Relaxed structures: amorphous SiO2/HfO2 with an oxide layer of 75% Cs and 25% B

Each slab has the added oxide between SiO2 below and HfO2 above. Learned potentials melted, quenched and relaxed it. DFT then relaxed only its middle, for up to 12 steps.

A slab (B2Cs6Hf24O102Si24), relaxed in r2SCAN:
158
Lattice="10.5 0 0 0 10.5 0 0 0 30" pbc="T T F"
O 0.076 7.246 5.137
O 2.615 6.814 5.313
O 3.907 4.44 5.718
O 7.717 6.801 5.666
O 5.443 2.107 5.804
O 1.752 9.341 5.779
O 6.523 4.466 5.855
Si 1.427 7.761 5.889
O 3.986 0.092 5.963
O 5.176 6.732 5.955
Si 3.738 6.014 6.146
Si 9.23 7.217 6.066
O 6.92 10.473 6.149
Si 5.208 3.607 6.281
O 9.103 8.836 6.252
Si 6.545 5.991 6.422
Si 5.449 0.635 6.483
Si 2.524 10.424 6.711
O 1.488 1.186 6.936
Si 8.323 10.082 6.92
O 9.348 0.839 7.122
O 9.539 5.99 7.11
O 10.342 3.313 7.151
O 1.266 7.563 7.505
Si 0.108 1.765 7.631
O 3.376 6.123 7.73
O 5.057 3.62 7.897
Si 10.142 4.735 7.931
O 5.37 0.556 8.102
O 6.45 5.825 8.073
O 2.964 9.984 8.229
O 7.96 9.428 8.346
O 1.083 5.178 8.541
Si 2.001 6.512 8.502
Si 5.653 4.68 8.96
Si 4.172 0.146 9.108
O 0.137 1.741 9.257
O 9.206 4.68 9.275
Si 8.072 8.854 9.817
O 3.629 1.399 9.925
O 2.321 7.196 9.881
O 6.572 3.8 9.975
O 4.476 5.229 9.966
O 9.571 8.209 10.087
O 4.902 9.662 10.148
O 6.776 7.897 10.237
Si 0.227 2.086 10.856
Si 9.575 4.806 10.858
O 7.98 10.062 10.892
O 0.216 3.696 11.114
Si 5.547 8.59 11.136
Si 2.681 7.235 11.432
O 1.558 1.462 11.48
Si 3.198 1.673 11.486
Si 4.092 4.718 11.476
O 10.221 6.164 11.453
Si 10.206 7.766 11.542
O 3.379 3.31 11.587
Si 6.832 3.866 11.578
O 9.474 1.563 11.717
O 8.218 4.695 11.738
O 4.178 7.856 11.662
O 1.312 8.021 12
O 2.956 5.761 12.072
O 7.064 2.448 12.298
O 5.549 4.658 12.25
Si 7.905 9.562 12.434
O 6.374 8.943 12.53
O 3.866 0.889 12.647
O 9.154 8.453 12.625
Si 8.458 1.854 12.983
O 8.065 0.285 13.454
O 8.998 2.683 14.192
Cs 3.259 9.203 14.296
Cs 1.681 2.963 14.398
Cs 7.284 5.082 15.685
O 2.296 0.777 15.941
Cs 5.292 1.309 15.902
Cs 0.786 6.393 16.141
Cs 9.558 0.601 16.291
O 4.978 3.975 16.832
O 1.874 9.076 16.838
O 2.518 4.261 17.015
B 2.194 10.452 16.983
B 3.824 4.484 17.354
O 2.298 0.3 18.333
O 4.756 10.493 18.401
O 7.283 2.296 18.54
O 4.057 5.215 18.539
O 0.11 2.272 18.552
O 0.075 4.767 18.622
O 0.093 7.497 18.603
O 7.231 7.517 18.589
O 7.331 4.779 18.661
O 7.409 10.012 18.65
O 3.717 2.621 18.782
O 3.71 7.946 18.793
O 10.435 9.967 18.758
Hf 1.802 3.424 18.924
Hf 1.772 8.778 18.923
Hf 5.587 3.505 19.005
Hf 8.952 3.442 19.127
Hf 5.586 8.817 19.05
Hf 8.911 8.671 19.2
Hf 3.724 0.899 19.951
Hf 0.26 0.855 20.196
Hf 7.211 0.863 20.179
Hf 0.203 6.097 20.184
Hf 7.188 6.122 20.197
Hf 3.711 6.326 20.217
O 1.907 2.021 20.402
O 5.513 1.992 20.382
O 1.891 7.246 20.384
O 8.97 1.968 20.486
O 1.989 4.736 20.487
O 5.501 7.266 20.483
O 5.515 4.723 20.626
O 8.943 7.193 20.552
O 1.982 9.957 20.63
O 8.98 4.691 20.684
O 5.549 9.947 20.7
O 8.91 9.95 20.743
O 0.23 0.618 22.329
O 3.72 0.618 22.329
O 7.226 0.613 22.326
O 0.233 5.865 22.31
O 3.716 5.866 22.311
O 7.226 5.86 22.308
O 0.228 3.336 22.522
O 3.728 3.337 22.522
O 7.228 3.331 22.512
O 0.231 8.59 22.512
O 3.726 8.59 22.512
O 7.228 8.586 22.505
Hf 5.479 4.448 22.796
Hf 8.978 4.447 22.796
Hf 1.977 4.453 22.8
Hf 1.978 9.709 22.809
Hf 5.478 9.704 22.804
Hf 8.979 9.703 22.805
Hf 0.228 1.866 23.916
Hf 3.728 1.867 23.915
Hf 7.228 1.864 23.912
Hf 0.23 7.113 23.896
Hf 3.726 7.115 23.897
Hf 7.228 7.112 23.891
O 1.977 0.571 24.291
O 5.478 0.568 24.282
O 8.978 0.566 24.284
O 1.978 3.015 24.335
O 5.481 3.013 24.334
O 8.974 3.011 24.333
O 1.976 5.821 24.275
O 5.476 5.819 24.262
O 8.979 5.816 24.264
O 1.978 8.263 24.328
O 5.48 8.259 24.323
O 8.977 8.256 24.322

A slab (B2Cs6Hf24O102Si24), relaxed in r2SCAN:
158
Lattice="10.5 0 0 0 10.5 0 0 0 30" pbc="T T F"
O 3.287 2.171 5.222
O 3.533 9.895 5.167
O 1.272 0.677 5.255
O 3.229 7.18 5.516
O 9.991 2.781 5.609
O 2.45 4.68 5.733
Si 2.821 0.724 5.769
O 5.011 3.895 5.91
O 9.232 0.253 5.958
Si 0.002 1.269 6.016
O 7.404 2.807 6.066
Si 3.462 3.5 6.129
Si 3.416 8.642 6.197
Si 2.376 6.126 6.427
Si 8.826 3.444 6.537
O 8.62 5.064 6.636
O 0.836 6.633 6.589
Si 6.089 3.212 6.913
O 1.993 8.897 6.993
O 4.726 8.61 7.13
O 7.237 9.408 7.084
O 6.768 6.92 7.33
Si 8.752 9.887 7.258
O 3.221 0.674 7.376
O 9.786 8.64 7.43
Si 0.744 7.982 7.519
O 0.48 1.343 7.576
O 5.498 1.942 7.736
O 3.233 3.182 7.728
Si 6.188 8.374 7.748
Si 7.53 5.58 7.752
O 3.021 6.167 7.942
O 6.457 4.384 7.965
O 9.069 2.975 8.079
Si 3.953 1.817 8.277
O 8.807 0.345 8.577
Si 9.789 1.639 8.636
O 1.114 7.583 9.062
O 7.979 5.87 9.313
O 6.204 8.425 9.348
Si 2.455 6.715 9.355
O 3.384 1.653 9.761
O 0.545 1.772 9.88
O 3.702 7.564 9.898
Si 5.144 7.934 10.421
O 8.611 2.071 10.506
O 2.119 5.638 10.478
Si 1.987 1.853 10.624
Si 7.338 5.492 10.737
O 6.789 4.002 10.889
O 5.977 1.365 11.006
Si 7.262 2.416 11.19
O 5.834 6.52 11.161
O 2.224 3.275 11.429
O 4.934 9.103 11.446
O 2.103 0.73 11.784
Si 2.404 4.795 11.82
O 8.327 5.978 11.879
Cs 9.815 10.298 12.319
O 3.853 5.263 12.452
Si 5.751 1.23 12.648
Si 5.169 6.128 12.788
O 7.074 2.196 12.891
O 1.259 5.204 12.939
O 4.258 1.658 13.105
Si 4.769 9.155 13.064
B 0.607 6.32 13.175
Si 2.805 0.811 13.31
O 0.244 7.502 13.27
O 5.971 10.24 13.383
O 6.405 5.421 13.505
Si 8.02 5.919 13.509
O 4.886 7.569 13.465
O 3.361 9.737 13.531
O 7.819 7.548 13.88
O 9.086 5.202 14.348
O 1.791 1.239 14.392
B 8.361 8.439 14.674
Cs 9.687 2.458 15.252
O 8.754 9.357 15.369
Cs 6.402 0.667 17.021
Cs 6.113 4.94 17.035
Cs 0.966 5.446 17.103
Cs 0.97 9.83 17.263
O 8.44 2.638 17.612
O 3.559 6.092 17.629
O 2.284 4.155 19.398
O 7.56 4.641 19.444
O 2.321 8.143 19.375
O 7.582 0.685 19.45
O 10.079 0.775 19.488
O 2.353 0.891 19.455
O 4.843 0.906 19.503
Hf 8.763 2.679 19.51
O 4.821 4.306 19.535
O 10.06 4.493 19.514
Hf 3.592 6.213 19.523
O 7.613 7.888 19.5
O 10.097 7.908 19.513
O 4.829 8.013 19.541
Hf 3.521 2.639 19.975
Hf 8.778 6.184 20.026
Hf 8.762 9.605 20.039
Hf 3.545 9.677 19.999
Hf 0.913 0.933 21.04
Hf 6.245 0.907 21.021
O 7.316 2.659 21.012
Hf 0.962 4.359 20.996
Hf 6.201 4.437 21.015
O 2.058 6.149 20.975
Hf 1.019 7.894 21.002
Hf 6.178 7.873 21.052
O 2.133 2.613 21.401
O 10.109 2.63 21.407
O 4.863 6.161 21.415
O 7.383 6.183 21.437
O 7.352 9.624 21.412
O 2.103 9.678 21.39
O 4.851 2.63 21.523
O 10.116 6.168 21.541
O 4.847 9.675 21.522
O 10.089 9.65 21.53
O 0.753 0.895 23.181
O 6.001 0.905 23.166
O 0.755 4.397 23.183
O 6.002 4.402 23.167
O 0.754 7.899 23.184
O 6.003 7.904 23.163
O 3.474 0.899 23.362
O 8.726 0.908 23.373
O 3.477 4.402 23.365
O 8.728 4.405 23.372
O 3.474 7.902 23.36
O 8.73 7.907 23.372
Hf 4.594 2.651 23.648
Hf 4.593 6.154 23.647
Hf 4.593 9.652 23.645
Hf 9.845 2.655 23.667
Hf 9.845 6.155 23.668
Hf 9.845 9.657 23.666
Hf 2.012 0.897 24.761
Hf 7.253 0.907 24.755
Hf 2.014 4.398 24.762
Hf 7.255 4.406 24.755
Hf 2.013 7.899 24.762
Hf 7.255 7.906 24.752
O 0.722 2.648 25.136
O 5.963 2.658 25.123
O 0.717 6.147 25.141
O 5.962 6.159 25.122
O 0.717 9.655 25.139
O 5.962 9.656 25.119
O 3.164 2.648 25.18
O 8.405 2.658 25.19
O 3.16 6.153 25.18
O 8.402 6.157 25.185
O 3.161 9.646 25.18
O 8.402 9.658 25.186

A slab (B2Cs6Hf24O102Si24), relaxed in r2SCAN:
158
Lattice="10.5 0 0 0 10.5 0 0 0 30" pbc="T T F"
O 6.418 1.572 5.254
O 6.151 4.342 5.279
O 4.098 6.416 5.255
O 1.29 6.825 5.299
O 8.534 3.008 5.426
O 9.166 7.465 5.399
O 7.341 9.453 5.56
O 0.769 2.7 5.825
Si 6.956 3.012 5.823
O 6.619 6.899 5.831
O 4.811 10.078 5.819
O 10.021 4.987 5.888
Si 5.498 5.743 5.887
Si 6.309 0.128 6.013
Si 10.364 6.546 6.029
Si 2.75 7.057 5.994
Si 7.791 7.989 6.114
Si 9.867 3.431 6.234
O 2.774 8.665 6.225
O 2.642 0.963 6.284
Si 3.431 10.082 6.647
Si 2.055 2.389 6.782
O 3.116 3.634 6.802
O 5.06 5.32 7.393
O 2.64 6.227 7.388
O 6.863 2.955 7.456
O 6.517 0.387 7.598
O 10.346 6.828 7.64
Si 3.524 4.917 7.746
O 8.091 8.083 7.721
O 9.66 3.035 7.809
O 1.585 2.335 8.34
O 3.594 10.123 8.254
Si 6.589 1.735 8.483
Si 9.029 7.041 8.56
O 8.13 5.674 8.734
Si 0.187 2.759 9.015
O 5.186 1.994 9.225
O 3.416 4.652 9.332
O 7.685 1.45 9.636
Si 3.536 9.697 9.788
O 0.185 4.109 9.915
O 10.323 1.53 9.993
O 4.673 8.553 9.962
O 5.91 4.555 10.131
Si 7.245 5.465 10.099
O 9.48 7.467 10.06
O 2.038 9.304 10.262
O 6.692 6.931 10.541
Si 4.356 4.53 10.649
O 7.016 9.578 10.71
O 3.845 0.453 10.779
Si 4.801 1.732 10.775
Si 5.987 8.329 10.906
Si 7.402 0.613 11.007
O 8.267 4.65 11.104
O 4.089 3.059 11.326
Si 9.887 4.403 11.3
Si 10.162 1.44 11.594
O 6.115 1.368 11.685
Si 9.735 7.311 11.713
O 4.037 5.649 11.752
Si 1.512 9.48 11.801
O 8.718 0.752 11.944
O 10.415 5.774 11.945
O 0.847 0.468 12.138
O 0.443 8.343 12.085
O 10.114 2.994 12.173
O 5.403 8.363 12.41
O 8.5 7.533 12.643
O 2.808 9.31 12.761
B 3.973 5.668 13.183
Si 4.062 8.444 13.329
O 3.581 6.948 13.666
O 4.311 4.699 13.987
Cs 7.135 5.619 14.083
Cs 3.8 1.775 14.616
O 4.606 9.259 14.603
Cs 7.662 9.516 15.148
B 4.357 9.076 15.978
Cs 9.487 2.513 16.216
Cs 2.198 6.461 16.424
O 5.954 0.997 16.462
O 3.314 9.75 16.5
O 5.172 8.173 16.599
O 0.515 4.439 17.491
Cs 5.267 4.187 17.559
O 0.808 0.794 17.753
Hf 5.792 0.719 18.318
Hf 2.437 10.259 18.294
Hf 5.747 7.787 18.522
O 7.074 9.512 18.509
O 6.983 6.323 18.626
O 1.579 8.49 18.566
O 3.802 1.627 18.708
O 4.178 6.508 18.938
O 6.749 2.28 18.971
O 4.424 9.544 19.009
O 9.288 2.762 19.13
O 9.459 6.298 19.116
Hf 0.039 4.458 19.3
O 9.744 9.625 19.396
Hf 0.028 1.135 19.583
Hf 0.119 7.752 19.703
O 1.185 2.937 20.054
O 1.339 6.076 20.098
O 1.81 0.458 20.171
Hf 3.005 2.277 20.493
Hf 7.753 6.059 20.532
Hf 8.025 9.579 20.494
Hf 7.757 2.781 20.608
O 6.644 4.446 20.648
Hf 3.236 6.073 20.607
O 6.479 8.047 20.601
O 6.473 0.329 20.692
Hf 4.918 9.568 20.941
O 3.708 4.172 21.019
O 9.039 0.921 21.111
O 9.113 4.443 21.092
O 9.124 7.822 21.187
O 4.058 0.811 21.321
O 3.86 7.846 21.278
O 2.571 2.564 22.853
O 7.821 2.563 22.856
O 2.571 6.066 22.853
O 7.821 6.064 22.855
O 2.572 9.563 22.853
O 7.822 9.562 22.855
O 5.1 9.563 23.05
O 5.101 2.563 23.051
O 10.349 2.561 23.055
O 5.101 6.062 23.05
O 10.349 6.06 23.054
O 10.35 9.561 23.052
Hf 3.989 0.814 23.337
Hf 9.239 0.809 23.34
Hf 3.988 4.313 23.336
Hf 9.237 4.31 23.341
Hf 3.987 7.813 23.335
Hf 9.237 7.81 23.341
Hf 1.325 2.56 24.44
Hf 6.574 2.561 24.441
Hf 1.325 6.06 24.44
Hf 6.574 6.062 24.441
Hf 1.326 9.559 24.439
Hf 6.573 9.562 24.44
O 2.622 0.812 24.81
O 7.871 0.811 24.813
O 2.62 4.312 24.808
O 7.87 4.313 24.814
O 2.621 7.813 24.811
O 7.87 7.813 24.815
O 0.18 0.809 24.866
O 5.429 0.813 24.862
O 0.179 4.311 24.868
O 5.429 4.314 24.864
O 0.181 7.81 24.865
O 5.429 7.813 24.862

A slab (B2Cs6Hf24O102Si24), relaxed in r2SCAN:
158
Lattice="10.5 0 0 0 10.5 0 0 0 30" pbc="T T F"
O 2.559 4.74 5.183
O 4.433 6.752 5.197
O 5.259 4.156 5.253
O 10.474 4.151 5.52
Si 4.066 5.213 5.631
O 2.59 8.597 5.63
O 5.955 1.586 5.738
O 5.133 9.379 5.693
O 7.864 3.404 5.931
O 10.284 9.016 5.908
Si 4.122 8.143 6.036
Si 6.244 3.152 6.117
Si 1.242 4.993 6.135
O 0.971 6.608 6.166
O 7.634 10.082 6.194
Si 1.165 8.214 6.337
Si 6.064 0.06 6.351
Si 9.262 3.897 6.595
Si 8.955 9.348 6.833
O 3.843 5.244 7.23
O 9.126 5.378 7.237
O 8.441 7.936 7.407
O 4.256 7.725 7.634
O 5.896 3.523 7.663
O 1.379 4.453 7.686
O 9.848 2.943 7.81
O 5.434 0.229 7.851
O 1.408 8.662 7.87
O 6.817 6.023 8.011
O 9.446 10.3 8.047
Si 8.358 6.497 8.087
Si 3.867 6.323 8.424
Si 6.134 4.733 8.724
Si 0.545 3.571 8.784
O 7.473 1.167 9.096
Si 5.947 0.714 9.287
O 2.586 6.732 9.304
O 4.835 5.453 9.446
Si 1.813 8.195 9.369
Si 8.842 0.359 9.45
O 1.524 2.65 9.693
O 8.758 6.433 9.656
O 7.293 4.281 9.816
O 10.164 4.381 9.861
O 2.785 9.344 10.011
O 9.835 1.458 10.055
O 4.976 1.783 10.12
Si 8.713 4.958 10.358
O 0.614 7.986 10.411
O 8.595 9.717 10.524
O 5.844 10.136 10.543
Si 0.638 1.871 10.854
O 1.392 0.612 11.426
Si 5.087 0.784 11.454
Si 2.475 9.946 11.499
Cs 2.776 4.692 11.925
O 8.794 4.661 11.953
O 7.589 7.704 12.016
Si 8.395 9.029 12.011
O 3.779 0.158 12.126
O 0.333 2.889 12.08
Si 0.636 7.87 12.097
O 8.367 2.104 12.305
O 2.011 8.762 12.468
O 9.916 8.816 12.598
O 5.867 1.473 12.66
Si 9.37 3.308 12.681
O 0.769 6.426 12.68
Cs 5.022 7.634 12.654
O 7.734 10.178 13.035
Si 7.372 1.22 13.229
O 9.476 3.418 14.287
Cs 8.744 6.6 14.549
O 7.359 1.891 14.704
O 5.956 7.016 15.089
Si 8.491 2.789 15.506
O 0.749 0.41 15.82
O 8.073 4.101 16.308
O 9.243 1.655 16.396
B 0.135 1.233 16.632
Cs 1.554 8.504 16.644
O 6.999 9.479 16.702
Hf 6.081 7.694 16.801
Cs 4.167 1.299 17.083
Cs 0.662 4.688 17.12
O 4.283 7.382 17.58
O 0.643 1.933 17.727
O 6.831 2.303 17.679
O 7.239 6.404 17.831
Hf 7.581 0.463 17.887
Hf 7.239 4.155 18.258
B 1.638 1.738 18.692
O 9.947 7.25 18.899
O 9.178 0.156 18.955
O 6.125 0.024 19.104
O 2.04 0.473 19.06
O 2.289 2.873 19.051
O 8.95 4.841 19.107
O 5.489 4.863 19.122
O 2.365 5.607 19.394
Hf 4.232 6.705 19.467
Hf 8.039 6.932 19.664
O 5.876 7.767 19.978
O 2.836 8.161 19.958
Hf 0.995 7.081 20.063
O 7.347 3.27 20.348
O 8.116 8.62 20.66
O 0.376 3.217 20.813
Hf 2.204 4.017 20.754
Hf 6.129 9.669 20.847
Hf 2.303 10 20.825
Hf 9.454 10.148 20.853
Hf 5.533 4.056 21.027
Hf 9.152 4.088 20.964
O 0.549 8.761 20.955
O 3.953 3.014 21.116
O 4.247 5.692 21.339
O 7.798 5.775 21.31
O 4.22 10.473 21.288
O 7.642 0.493 21.431
O 0.683 0.649 21.429
O 0.531 5.709 21.37
O 2.388 4.534 23.016
O 5.89 4.534 23.016
O 9.391 4.534 23.015
O 2.39 9.783 23.017
O 5.888 9.784 23.017
O 9.391 9.783 23.018
O 2.39 1.809 23.209
O 5.89 1.809 23.212
O 9.387 1.809 23.209
O 2.389 7.061 23.208
O 5.889 7.06 23.211
O 9.389 7.06 23.209
Hf 0.638 0.694 23.499
Hf 4.139 0.694 23.5
Hf 7.638 0.695 23.501
Hf 0.638 5.944 23.498
Hf 4.138 5.945 23.498
Hf 7.638 5.945 23.499
Hf 2.39 3.28 24.599
Hf 5.89 3.281 24.599
Hf 9.389 3.281 24.599
Hf 2.389 8.53 24.6
Hf 5.89 8.531 24.601
Hf 9.39 8.53 24.601
O 0.638 2.133 25.022
O 4.139 2.133 25.025
O 7.638 2.132 25.027
O 0.638 4.575 24.972
O 4.138 4.574 24.972
O 7.641 4.574 24.972
O 0.639 7.382 25.024
O 4.138 7.383 25.024
O 7.64 7.382 25.026
O 0.64 9.825 24.975
O 4.139 9.824 24.976
O 7.639 9.823 24.974

A slab (B2Cs6Hf24O102Si24), relaxed in r2SCAN:
158
Lattice="10.5 0 0 0 10.5 0 0 0 30" pbc="T T F"
O 8.712 0.802 5.24
O 3.571 0.845 5.407
O 0.924 1.578 5.354
O 3.072 6.178 5.396
O 9.361 3.34 5.482
O 2.744 3.464 5.495
O 6.132 10.405 5.638
O 8.337 8.736 5.681
Si 9.87 1.815 5.819
O 0.664 5.128 5.803
Si 2.43 1.911 5.924
O 8.807 6.131 5.891
O 4.128 8.732 5.866
Si 2.249 4.91 6.044
Si 7.721 10.218 5.983
Si 9.651 4.77 6.225
Si 4.583 10.281 6.165
Si 3.612 7.319 6.452
Si 8.448 7.494 6.722
O 4.711 6.505 7.33
O 9.931 1.533 7.423
O 7.008 7.413 7.415
O 2.352 7.602 7.461
O 2.51 1.845 7.551
O 7.852 10.403 7.596
O 2.392 4.998 7.669
O 4.439 0.126 7.768
O 9.295 4.494 7.798
O 9.434 7.773 7.999
O 7.606 2.42 8.092
O 6.715 4.896 8.18
Si 6.062 6.389 8.19
Si 8.604 1.15 8.277
Si 2.115 6.365 8.5
Si 3.667 1.329 8.569
Si 7.96 3.932 8.55
O 4.771 2.489 8.945
O 0.726 6.52 9.202
Si 9.807 7.18 9.492
O 5.971 6.89 9.745
O 8.821 0.87 9.813
O 3.096 6.495 9.807
O 2.989 0.812 9.969
O 8.218 3.754 10.121
O 3.085 3.74 10.236
O 9.047 5.994 10.253
Si 4.617 3.134 10.461
O 9.895 8.474 10.501
O 0.459 4.123 10.573
O 5.521 4.469 10.551
Cs 5.912 9.996 10.72
O 0.61 0.671 10.943
Si 9.408 4.377 11.04
Si 5.756 5.944 11.06
Si 9.583 1.139 11.218
Si 1.882 3.887 11.273
Si 2.132 1.025 11.359
Si 2.979 6.537 11.418
O 4.9 2.153 11.652
O 9.399 2.581 11.861
O 4.51 6.522 11.927
O 2.363 7.887 11.995
Si 9.59 8.909 12.037
O 1.987 2.485 12.101
O 2.208 5.265 12.121
O 8.89 10.397 12.096
O 6.892 5.964 12.165
O 9.291 5.056 12.544
O 2.631 10.441 12.462
O 8.64 7.788 12.689
Si 8.243 6.235 12.983
O 0.375 9.066 12.997
Si 1.985 9.064 13.036
Cs 7.368 2.147 13.861
O 8.005 6.053 14.545
O 2.443 8.751 14.525
Cs 4.589 4.839 14.633
Cs 0.658 6.26 15.019
O 9.166 0.44 15.727
O 9.164 8.418 15.7
B 9.2 9.693 15.768
B 2.69 9.002 15.912
O 5.671 7.031 16.055
O 3.954 9.415 16.217
Hf 7.613 7.054 16.287
O 2.649 5.024 16.597
O 1.74 8.802 16.827
Cs 2.285 1.615 17.027
O 7.949 5.626 17.506
Hf 4.992 8.258 17.481
O 7.124 8.635 17.51
Cs 8.793 2.33 18.166
Hf 2.281 5.478 18.377
O 3.408 7.335 18.43
O 1.2 3.765 18.744
O 0.233 10.034 18.791
O 0.784 6.797 18.898
O 5.347 9.777 18.899
O 6.246 3.686 19.023
Hf 1.785 8.77 19.01
O 5.838 6.986 19.101
O 2.825 10.43 19.276
Hf 7.249 5.407 19.394
Hf 7.137 8.899 19.559
O 3.534 5.049 19.992
O 8.341 7.379 19.985
O 8.97 4.895 20.146
O 8.229 10.434 20.071
O 3.29 2.382 20.253
Hf 5.016 3.321 20.542
Hf 10.081 6.51 20.543
Hf 1.568 3.263 20.567
Hf 4.44 6.861 20.581
Hf 4.315 10.292 20.558
Hf 10.092 10.356 20.588
O 3.23 8.439 20.737
O 0.56 1.588 21.033
O 0.472 8.55 20.981
O 5.641 1.465 21.058
O 5.907 5.199 21.116
O 5.812 8.631 21.127
O 0.964 5.113 21.175
O 4.611 3.301 22.742
O 9.866 3.32 22.741
O 4.617 6.791 22.748
O 9.868 6.819 22.74
O 9.863 10.308 22.75
O 4.61 10.314 22.751
O 1.888 3.313 22.943
O 7.14 3.31 22.929
O 1.895 6.813 22.94
O 7.141 6.807 22.931
O 7.135 10.312 22.945
O 1.889 10.31 22.956
Hf 0.776 1.563 23.234
Hf 6.019 1.562 23.232
Hf 0.776 5.065 23.227
Hf 6.02 5.057 23.226
Hf 0.776 8.56 23.239
Hf 6.027 8.556 23.229
Hf 3.36 3.309 24.331
Hf 8.604 3.315 24.322
Hf 3.359 6.804 24.333
Hf 8.61 6.81 24.322
Hf 3.36 10.308 24.339
Hf 8.607 10.312 24.33
O 4.65 1.562 24.708
O 9.896 1.569 24.696
O 4.649 5.048 24.702
O 9.896 5.069 24.693
O 4.651 8.552 24.696
O 9.899 8.561 24.705
O 2.209 1.563 24.764
O 7.457 1.568 24.755
O 2.206 5.063 24.76
O 7.455 5.061 24.751
O 2.211 8.555 24.769
O 7.46 8.558 24.753

A slab (B2Cs6Hf24O102Si24), relaxed in r2SCAN:
158
Lattice="10.5 0 0 0 10.5 0 0 0 30" pbc="T T F"
O 4.519 5.859 5.262
O 6.736 7.377 5.401
O 4.384 8.617 5.364
O 4.951 3.143 5.597
O 8.844 5.83 5.74
O 5.227 0.574 5.799
Si 5.155 7.275 5.785
O 8.979 3.137 5.938
O 2.621 10.382 6.051
O 0.638 4.596 6.196
Si 4.517 4.554 6.253
Si 8.043 7.101 6.336
Si 4.161 9.939 6.27
O 8.569 0.456 6.445
O 9.036 8.365 6.398
O 1.422 2.11 6.506
Si 9.541 4.578 6.455
Si 5.426 1.963 6.614
O 3.075 4.313 6.947
Si 8.461 1.982 6.96
Si 1.598 0.597 7.087
Si 1.624 3.633 7.06
O 6.899 2.22 7.179
Si 9.264 9.726 7.235
O 0.322 10.137 7.279
O 5.689 4.797 7.36
O 5.017 7.252 7.412
O 7.51 6.721 7.834
O 4.37 9.854 7.91
O 4.508 1.939 7.968
O 9.303 4.631 8.089
Si 6.006 6.187 8.132
O 9.339 2.092 8.342
O 2.257 0.732 8.565
O 1.1 3.578 8.613
O 8.564 9.489 8.702
Si 3.866 0.668 8.751
Si 10.008 3.449 8.974
O 5.566 5.919 9.652
O 4.225 0.685 10.308
Si 8.997 9.409 10.268
O 9.774 3.773 10.535
O 10.164 0.053 10.574
O 7.635 4.707 10.679
O 9.647 7.99 10.74
B 8.938 4.775 11.039
Cs 2.577 6.332 11.022
Si 6.375 5.721 11.059
O 7.607 9.601 11.055
O 7.005 7.139 11.356
O 1.946 1.264 11.564
Si 0.889 0.025 11.67
Si 3.589 1.245 11.721
O 1.768 9.144 11.791
O 9.431 5.668 11.935
Cs 7.288 1.932 11.983
O 4.245 2.684 11.984
O 5.514 4.942 12.16
Si 9.457 7.288 12.218
Si 6.952 8.616 12.278
O 5.274 8.372 12.516
O 4.064 0.265 12.903
Si 4.42 3.988 13.044
O 0.292 7.474 13.101
O 8.311 8.025 13.103
O 3.058 4.699 13.242
O 0.209 10.299 13.157
O 6.699 10.014 13.329
Si 1.139 8.864 13.37
Si 5.102 9.663 13.521
O 5.294 3.44 14.322
O 1.984 8.828 14.649
Cs 7.487 5.693 15.006
O 4.753 9.413 15.046
O 5.404 1.267 15.741
Cs 2.227 6.032 15.687
Cs 8.654 0.91 15.778
Cs 2.118 0.996 15.799
Si 5.298 2.91 15.936
O 4.919 6.572 16.101
Si 5.312 10.245 16.346
O 3.899 3.31 16.633
O 6.705 3.377 16.6
O 6.724 9.699 16.86
B 5.581 6.939 17.144
O 6.944 6.946 17.378
O 4.218 10.089 17.5
O 8.865 4.671 18.45
O 4.978 7.525 18.384
O 9.011 9.942 18.404
O 1.721 2.235 18.509
O 8.872 2.185 18.503
O 1.749 4.71 18.456
O 5.303 4.737 18.538
O 1.77 7.502 18.526
O 9.12 7.459 18.533
Hf 7.394 8.608 18.485
O 1.681 10.018 18.493
O 5.323 2.195 18.6
Hf 3.569 3.546 18.713
Hf 7.037 3.554 18.709
Hf 3.359 8.799 18.81
Hf 0.057 3.551 18.956
Hf 0.114 8.806 19.033
O 6.88 10.239 19.781
Hf 1.798 0.926 20.034
Hf 8.746 0.852 19.982
Hf 1.827 6.099 20.029
Hf 5.31 6.14 20.011
Hf 8.798 6.083 20.001
Hf 5.306 0.96 20.109
O 3.552 5.018 20.23
O 7.069 4.988 20.238
O 3.628 10.261 20.17
O 7.077 7.534 20.327
O 0.058 4.991 20.355
O 0.028 10.28 20.413
O 7.093 2.247 20.482
O 0.052 2.277 20.519
O 3.51 2.3 20.464
O 3.547 7.547 20.488
O 0.118 7.508 20.562
O 1.813 6.389 22.145
O 5.306 6.384 22.149
O 8.805 6.385 22.146
O 1.817 1.133 22.17
O 5.309 1.13 22.171
O 8.804 1.13 22.172
O 1.815 8.916 22.343
O 5.318 8.914 22.346
O 8.813 8.914 22.344
O 1.813 3.659 22.355
O 5.309 3.657 22.365
O 8.809 3.656 22.36
Hf 0.064 7.799 22.623
Hf 3.565 7.796 22.625
Hf 7.064 7.796 22.627
Hf 0.062 2.545 22.652
Hf 3.56 2.541 22.657
Hf 7.058 2.543 22.658
Hf 1.812 5.137 23.734
Hf 5.309 5.137 23.741
Hf 8.81 5.137 23.736
Hf 1.816 10.375 23.747
Hf 5.316 10.375 23.75
Hf 8.814 10.374 23.749
O 0.063 1.17 24.122
O 3.562 1.169 24.131
O 7.058 1.171 24.133
O 0.06 6.429 24.095
O 3.558 6.429 24.102
O 7.058 6.429 24.104
O 0.063 3.989 24.17
O 3.557 3.987 24.177
O 7.061 3.989 24.175
O 0.065 9.227 24.161
O 3.567 9.225 24.161
O 7.067 9.226 24.166
